Relaxed structures: Os(0001) on ZrSiO4(101) (zircon structure)

The metal film is strained to fit the substrate, and the learned potential PET-MAD placed it. DFT then relaxed the substrate's upper half and the film's two nearest planes, with the rest of the film rigid.

The interface (48 O, 56 Os, 12 Si and 12 Zr atoms), relaxed in r2SCAN+rVV10:
128
Lattice="5.5476 0 0 0.7091 15.924 0 0 0 27.2928" pbc="T T F"
O 4.968 -0.001 5.5
O 1.8 3.21 5.5
O 3.356 5.307 5.5
O 5.735 8.518 5.5
O 1.743 10.615 5.5
O 4.122 13.826 5.5
Zr 0.808 1.458 5.588
Zr 4.743 6.766 5.588
Zr 3.13 12.074 5.588
O 4.733 2.661 5.89
O 3.12 7.969 5.89
O 1.507 13.277 5.89
Si 2.102 4.612 6.243
Si 0.489 9.92 6.243
Si 4.424 15.228 6.243
O 2.374 0.297 6.271
O 0.762 5.605 6.271
O 4.696 10.913 6.271
Si 4.793 2.615 7.475
Si 3.18 7.924 7.475
Si 1.567 13.232 7.475
O 0.576 1.629 7.636
O 4.511 6.937 7.636
O 2.898 12.245 7.636
O 2.226 4.519 7.909
O 0.613 9.827 7.909
O 4.548 15.135 7.909
O 3.516 2.037 8.271
O 4.976 4.005 8.271
O 1.903 7.345 8.271
O 3.363 9.313 8.271
O 5.838 12.653 8.271
O 1.75 14.621 8.271
Zr 2.096 0.502 8.592
Zr 0.483 5.811 8.592
Zr 4.418 11.118 8.592
Zr 5.53 14.411 9.638
Zr 3.179 3.802 9.651
Zr 1.603 9.103 9.66
O 0.337 0.307 10.039
O 1.793 2.278 10.016
O 4.224 5.594 9.97
O 2.664 10.896 9.959
O 4.111 12.865 9.965
O 5.74 7.54 10.062
O 3.807 15.662 10.267
O 1.389 5.098 10.456
O 5.388 10.404 10.47
O 4.71 2.725 10.618
O 3.153 8.009 10.634
O 1.474 13.22 10.619
Si 0.482 1.734 10.802
Si 4.406 6.972 10.788
Si 2.826 12.293 10.761
O 1.494 9.341 11.89
O 5.224 14.554 11.926
Si 3.92 15.56 11.904
O 2.842 4.1 12.141
Si 1.499 5.042 12.115
Si 5.69 10.232 12.083
O 2.942 12.214 12.347
O 0.572 1.757 12.399
O 4.367 6.792 12.388
O 3.449 1.06 12.577
O 2.61 14.951 12.595
Zr 1.27 13.473 12.728
Zr 4.373 2.837 12.754
Zr 2.905 8.163 12.79
O 1.647 6.489 12.901
O 0.233 4.406 12.96
O 4.631 9.401 12.998
O 5.979 11.551 13.001
Os 5.454 4.498 15.182
Os 1.212 6.768 15.179
Os 5.12 9.094 15.201
Os 0.883 11.375 15.208
Os 1.33 2.205 15.309
Os 2.66 4.474 15.309
Os 3.97 6.741 15.281
Os 2.348 9.122 15.324
Os 3.644 11.372 15.296
Os 4.936 13.661 15.33
Os 0.721 15.882 15.326
Os 3.536 15.899 15.317
Os 4.088 2.238 15.383
Os 2.231 13.65 15.358
Os 5.29 7.534 17.335
Os 1.4 0.712 17.42
Os 4.181 0.703 17.432
Os 2.683 2.994 17.425
Os 5.472 2.993 17.396
Os 1.212 5.268 17.371
Os 3.992 5.258 17.384
Os 2.504 7.531 17.356
Os 0.993 9.81 17.395
Os 3.776 9.8 17.387
Os 2.281 12.08 17.373
Os 5.069 12.082 17.393
Os 0.814 14.354 17.42
Os 3.592 14.356 17.441
Os 1.321 2.243 19.561
Os 4.095 2.243 19.561
Os 2.611 4.518 19.561
Os 5.385 4.518 19.561
Os 1.128 6.793 19.561
Os 3.901 6.793 19.561
Os 2.418 9.068 19.561
Os 5.192 9.068 19.561
Os 0.934 11.342 19.561
Os 3.708 11.342 19.561
Os 2.224 13.617 19.561
Os 4.998 13.617 19.561
Os 0.74 15.892 19.561
Os 3.514 15.892 19.561
Os 1.386 0.726 21.716
Os 4.16 0.726 21.716
Os 2.676 3.001 21.716
Os 5.45 3.001 21.716
Os 1.192 5.276 21.716
Os 3.966 5.276 21.716
Os 2.482 7.551 21.716
Os 5.256 7.551 21.716
Os 0.999 9.826 21.716
Os 3.772 9.826 21.716
Os 2.289 12.101 21.716
Os 5.062 12.101 21.716
Os 0.805 14.376 21.716
Os 3.579 14.376 21.716

The substrate's slab alone (48 O, 12 Si and 12 Zr atoms), relaxed in r2SCAN+rVV10:
72
Lattice="5.5476 0 0 0.7091 15.924 0 0 0 27.2928" pbc="T T F"
O 4.968 -0.001 5.5
O 1.8 3.21 5.5
O 3.356 5.307 5.5
O 5.735 8.518 5.5
O 1.743 10.615 5.5
O 4.122 13.826 5.5
Zr 0.808 1.458 5.588
Zr 4.743 6.766 5.588
Zr 3.13 12.074 5.588
O 4.733 2.661 5.89
O 3.12 7.969 5.89
O 1.507 13.277 5.89
Si 2.102 4.612 6.243
Si 0.489 9.92 6.243
Si 4.424 15.228 6.243
O 2.374 0.297 6.271
O 0.762 5.605 6.271
O 4.696 10.913 6.271
Si 4.793 2.615 7.475
Si 3.18 7.924 7.475
Si 1.567 13.232 7.475
O 0.576 1.629 7.636
O 4.511 6.937 7.636
O 2.898 12.245 7.636
O 2.226 4.519 7.909
O 0.613 9.827 7.909
O 4.548 15.135 7.909
O 3.516 2.037 8.271
O 4.976 4.005 8.271
O 1.903 7.345 8.271
O 3.363 9.313 8.271
O 5.838 12.653 8.271
O 1.75 14.621 8.271
Zr 2.096 0.502 8.592
Zr 0.483 5.811 8.592
Zr 4.418 11.118 8.592
Zr 3.175 3.815 9.66
Zr 1.562 9.123 9.66
Zr 5.497 14.431 9.66
O 0.327 0.287 9.989
O 1.787 2.258 9.989
O 4.261 5.596 9.989
O 5.722 7.566 9.989
O 2.648 10.904 9.989
O 4.109 12.874 9.989
O 1.461 5.085 10.377
O 5.396 10.393 10.377
O 3.783 15.701 10.377
O 4.717 2.672 10.629
O 3.104 7.98 10.629
O 1.491 13.288 10.629
Si 0.501 1.685 10.777
Si 4.436 6.993 10.777
Si 2.823 12.301 10.777
O 2.923 4.001 12.004
O 1.31 9.309 12.004
O 5.245 14.617 12.004
Si 1.589 4.991 12.053
Si 5.523 10.299 12.053
Si 3.91 15.607 12.053
O 0.568 1.635 12.363
O 4.503 6.943 12.363
O 2.89 12.251 12.363
Zr 4.494 2.837 12.671
Zr 2.881 8.145 12.671
Zr 1.268 13.453 12.671
O 3.501 1.086 12.787
O 0.333 4.296 12.787
O 1.888 6.394 12.787
O 4.267 9.604 12.787
O 5.823 11.702 12.787
O 2.655 14.912 12.787

The strained film alone (56 Os atoms), relaxed in r2SCAN+rVV10:
56
Lattice="5.5476 0 0 0.7091 15.924 0 0 0 27.2928" pbc="T T F"
Os 2.501 0.499 15.105
Os 5.275 0.499 15.105
Os 1.017 2.774 15.105
Os 3.791 2.774 15.105
Os 2.307 5.049 15.105
Os 5.081 5.049 15.105
Os 0.823 7.324 15.105
Os 3.597 7.324 15.105
Os 2.114 9.598 15.105
Os 4.887 9.598 15.105
Os 0.63 11.873 15.105
Os 3.404 11.873 15.105
Os 1.92 14.148 15.105
Os 4.694 14.148 15.105
Os 1.097 1.241 17.208
Os 3.871 1.241 17.208
Os 2.387 3.516 17.208
Os 5.161 3.516 17.208
Os 0.903 5.791 17.208
Os 3.677 5.791 17.208
Os 2.193 8.066 17.208
Os 4.967 8.066 17.208
Os 0.71 10.34 17.208
Os 3.484 10.34 17.208
Os 2 12.615 17.208
Os 4.774 12.615 17.208
Os 3.29 14.89 17.208
Os 6.064 14.89 17.208
Os 2.499 0.505 19.37
Os 5.273 0.505 19.37
Os 1.016 2.78 19.37
Os 3.789 2.78 19.37
Os 2.306 5.054 19.37
Os 5.079 5.054 19.37
Os 0.822 7.329 19.37
Os 3.596 7.329 19.37
Os 2.112 9.604 19.37
Os 4.886 9.604 19.37
Os 0.628 11.879 19.37
Os 3.402 11.879 19.37
Os 1.918 14.154 19.37
Os 4.692 14.154 19.37
Os 1.08 1.263 21.526
Os 3.854 1.263 21.526
Os 2.37 3.538 21.526
Os 5.144 3.538 21.526
Os 0.887 5.813 21.526
Os 3.66 5.813 21.526
Os 2.177 8.088 21.526
Os 4.95 8.088 21.526
Os 0.693 10.362 21.526
Os 3.467 10.362 21.526
Os 1.983 12.637 21.526
Os 4.757 12.637 21.526
Os 3.273 14.912 21.526
Os 6.047 14.912 21.526
